Relaxed structures from a DFT study of the reaction CH3OH* + F* → CH3O* + HF* on Mo(110) precovered with 10.7 F per nm²

They can include metastable forms and reference structures, such as a clean host or a free molecule. Learned potentials proposed many of the starting structures, and made any amorphous part.

A slab (F12Mo64), relaxed in rev-vdW-DF2 with the first 32 atoms held:
76
Lattice="10.9074 0 0 -3.6358 10.2836 0 0 0 25" pbc="T T F"
Mo 0 0 6
Mo 2.727 0 6
Mo 5.454 0 6
Mo 8.181 0 6
Mo -0.909 2.571 6
Mo 1.818 2.571 6
Mo 4.545 2.571 6
Mo 7.272 2.571 6
Mo -1.818 5.142 6
Mo 0.909 5.142 6
Mo 3.636 5.142 6
Mo 6.363 5.142 6
Mo -2.727 7.713 6
Mo 0 7.713 6
Mo 2.727 7.713 6
Mo 5.454 7.713 6
Mo 0.909 1.285 8.226
Mo 3.636 1.285 8.226
Mo 6.363 1.285 8.226
Mo 9.089 1.285 8.226
Mo 0 3.856 8.226
Mo 2.727 3.856 8.226
Mo 5.454 3.856 8.226
Mo 8.181 3.856 8.226
Mo -0.909 6.427 8.226
Mo 1.818 6.427 8.226
Mo 4.545 6.427 8.226
Mo 7.272 6.427 8.226
Mo -1.818 8.998 8.226
Mo 0.909 8.998 8.226
Mo 3.636 8.998 8.226
Mo 6.363 8.998 8.226
Mo 10.902 0.008 10.429
Mo 4.504 2.586 10.45
Mo -1.806 5.136 10.435
Mo 0.92 5.138 10.441
Mo 8.173 7.717 10.429
Mo -0.912 2.585 10.513
Mo 1.79 2.596 10.518
Mo 7.273 2.576 10.466
Mo 3.677 5.117 10.46
Mo 6.377 5.116 10.483
Mo -0.015 7.728 10.482
Mo 2.69 7.728 10.46
Mo 5.448 7.723 10.455
Mo -0.916 10.28 10.454
Mo 1.849 10.252 10.467
Mo 4.545 10.265 10.489
Mo 3.679 1.2 12.528
Mo 6.299 1.373 12.537
Mo 1.888 6.344 12.524
Mo 9.124 1.293 12.602
Mo 7.363 6.415 12.589
Mo -0.948 6.453 12.551
Mo 4.491 6.536 12.557
Mo 6.394 8.977 12.598
Mo -1.902 9.064 12.638
Mo 0.867 1.18 12.687
Mo -0.018 3.945 12.726
Mo 5.489 3.706 12.767
Mo 2.706 3.989 12.758
Mo 8.18 3.968 12.771
Mo 3.648 8.855 12.775
Mo 0.885 9.113 12.801
F 0.552 7.004 14.017
F 7.608 0.975 14.096
F 2.393 1.753 14.079
F 5.859 6.13 14.09
F -0.447 1.423 14.276
F 4.107 3.906 14.302
F -1.369 3.959 14.338
F 1.293 4.11 14.325
F 5.197 8.887 14.288
F 2.289 9.061 14.343
F -0.683 9.235 14.306
F 6.88 3.698 14.355
